Relaxed surfaces of Ta2V3C4 (C2/m)

Miller indices refer to the conventional cell with roughly a = 9.9 Å, b = 3.0 Å, c = 7.4 Å, beta = 118.2°. A slab's termination, or an adsorbate's site, needn't be the most stable one. Unless it was free, the lattice is the bulk crystal's, which may come from another functional.

A (31-2) slab (20 C, 10 Ta and 15 V atoms), relaxed in r2SCAN:
45
Lattice="6.6902 0 0 -0.0685 6.7793 0 0 0 23.3958" pbc="T T F"
C 5.901 1.99 7.318
C 2.003 0.671 7.409
C 0.65 4.78 7.368
C 4.53 6.094 7.403
Ta 5.351 4.137 7.512
V 4.025 1.177 7.633
Ta 1.232 2.657 7.56
V 2.493 5.587 7.648
V 6.615 6.776 7.629
Ta 6.022 2.024 9.547
V 1.975 0.572 9.634
C 3.964 1.304 9.564
Ta 3.263 3.413 9.597
C 5.276 4.114 9.582
V 0.532 4.851 9.634
C 2.55 5.452 9.591
V 4.577 6.087 9.648
C 6.593 6.741 9.591
C 1.929 0.619 11.69
Ta 3.934 1.296 11.659
Ta 1.238 2.724 11.737
C 3.242 3.4 11.706
V 5.199 4.156 11.677
C 0.53 4.759 11.683
V 2.551 5.399 11.698
C 4.572 6.039 11.713
V 6.594 6.642 11.718
V 0.526 4.711 13.748
Ta 1.909 0.606 13.799
Ta 5.84 1.996 13.849
C 1.207 2.715 13.832
V 3.196 3.447 13.762
C 5.2 4.058 13.805
C 2.552 5.346 13.804
V 4.571 5.947 13.762
C 6.517 6.684 13.814
V 2.61 5.211 15.748
Ta 3.939 1.363 15.835
V 1.146 2.842 15.763
V 5.178 4.023 15.767
Ta 6.442 6.661 15.884
C 3.168 3.348 15.987
C 0.573 4.705 15.993
C 4.453 6.018 16.028
C 5.96 2.029 16.077

A (31-2) slab with H added as an adsorbate (20 C, 1 H, 10 Ta and 15 V atoms), relaxed in r2SCAN with the first 27 atoms held:
46
Lattice="6.6902 0 0 -0.0685 6.7793 0 0 0 23.3958" pbc="T T F"
C 5.901 1.99 6.068
C 0.65 4.78 6.118
C 2.003 0.671 6.159
C 4.53 6.094 6.153
Ta 1.232 2.657 6.31
Ta 5.351 4.137 6.262
V 4.025 1.177 6.383
V 2.493 5.587 6.398
V 6.615 6.776 6.379
C 3.964 1.304 8.314
Ta 6.022 2.024 8.297
Ta 3.263 3.413 8.347
C 5.276 4.114 8.332
C 2.55 5.452 8.341
C 6.593 6.741 8.341
V 1.975 0.572 8.384
V 0.532 4.851 8.384
V 4.577 6.087 8.398
C 1.929 0.619 10.44
Ta 3.934 1.296 10.409
V 5.199 4.156 10.427
C 0.53 4.759 10.433
V 2.551 5.399 10.448
Ta 1.238 2.724 10.487
C 3.242 3.4 10.456
C 4.572 6.039 10.463
V 6.594 6.642 10.468
V 3.197 3.448 12.516
V 0.52 4.711 12.494
V 4.573 5.951 12.514
Ta 1.921 0.612 12.551
Ta 5.84 1.995 12.6
C 1.206 2.719 12.587
C 5.198 4.057 12.559
C 2.551 5.345 12.557
C 6.518 6.686 12.563
V 1.153 2.852 14.517
V 5.165 4.022 14.521
V 2.601 5.232 14.497
Ta 3.947 1.358 14.582
Ta 6.442 6.657 14.626
H 1.957 0.444 14.656
C 3.17 3.35 14.743
C 0.559 4.697 14.736
C 5.966 2.038 14.82
C 4.459 6.01 14.78

A (31-2) slab with Cl added as an adsorbate (20 C, 1 Cl, 10 Ta and 15 V atoms), relaxed in r2SCAN with the first 27 atoms held:
46
Lattice="6.6902 0 0 -0.0685 6.7793 0 0 0 23.3958" pbc="T T F"
C 5.901 1.99 6.068
C 0.65 4.78 6.118
C 2.003 0.671 6.159
C 4.53 6.094 6.153
Ta 1.232 2.657 6.31
Ta 5.351 4.137 6.262
V 4.025 1.177 6.383
V 2.493 5.587 6.398
V 6.615 6.776 6.379
C 3.964 1.304 8.314
Ta 6.022 2.024 8.297
Ta 3.263 3.413 8.347
C 5.276 4.114 8.332
C 2.55 5.452 8.341
C 6.593 6.741 8.341
V 1.975 0.572 8.384
V 0.532 4.851 8.384
V 4.577 6.087 8.398
C 1.929 0.619 10.44
Ta 3.934 1.296 10.409
V 5.199 4.156 10.427
C 0.53 4.759 10.433
V 2.551 5.399 10.448
Ta 1.238 2.724 10.487
C 3.242 3.4 10.456
C 4.572 6.039 10.463
V 6.594 6.642 10.468
Ta 1.93 0.614 12.539
V 3.186 3.427 12.518
V 0.527 4.728 12.502
V 4.556 5.948 12.522
Ta 5.854 1.998 12.588
C 1.203 2.72 12.579
C 5.188 4.057 12.558
C 2.552 5.342 12.577
C 6.521 6.696 12.571
V 1.135 2.865 14.511
V 5.156 4.017 14.513
V 2.592 5.257 14.538
Ta 6.456 6.677 14.649
Ta 3.887 1.349 14.713
C 0.529 4.676 14.699
C 5.905 2.037 14.795
C 3.151 3.378 14.757
C 4.505 6.009 14.752
Cl 2.037 0.292 16.327
